Relaxed structures from a DFT study of gaseous IrCl(CO); name: carbonylchloroiridium

They can include metastable forms and fragments. An ion may have rearranged or come apart. Learned potentials proposed many of the starting structures.

The neutral form of IrCl(CO) (1 C, 1 Cl, 1 Ir and 1 O atoms, triplet), relaxed in ωB97X-D3(BJ):
4
pbc="F F F"
Ir -0.369 -0.519 -0.135
Cl -1.667 -2.341 -0.592
C 0.695 0.976 0.247
O 1.342 1.884 0.481

The cation of IrCl(CO) (1 C, 1 Cl, 1 Ir and 1 O atoms, charge +1, doublet), relaxed in ωB97X-D3(BJ):
4
pbc="F F F"
Ir -0.83 -0.952 -0.139
Cl 0.415 -1.322 1.543
C -0.045 0.65 -0.583
O 0.46 1.624 -0.822

The anion of IrCl(CO) (1 C, 1 Cl, 1 Ir and 1 O atoms, charge -1, doublet), relaxed in ωB97X-D3(BJ):
4
pbc="F F F"
Ir -0.324 -0.502 -0.078
Cl -1.588 -2.45 -0.387
C 0.641 0.989 0.156
O 1.27 1.963 0.308
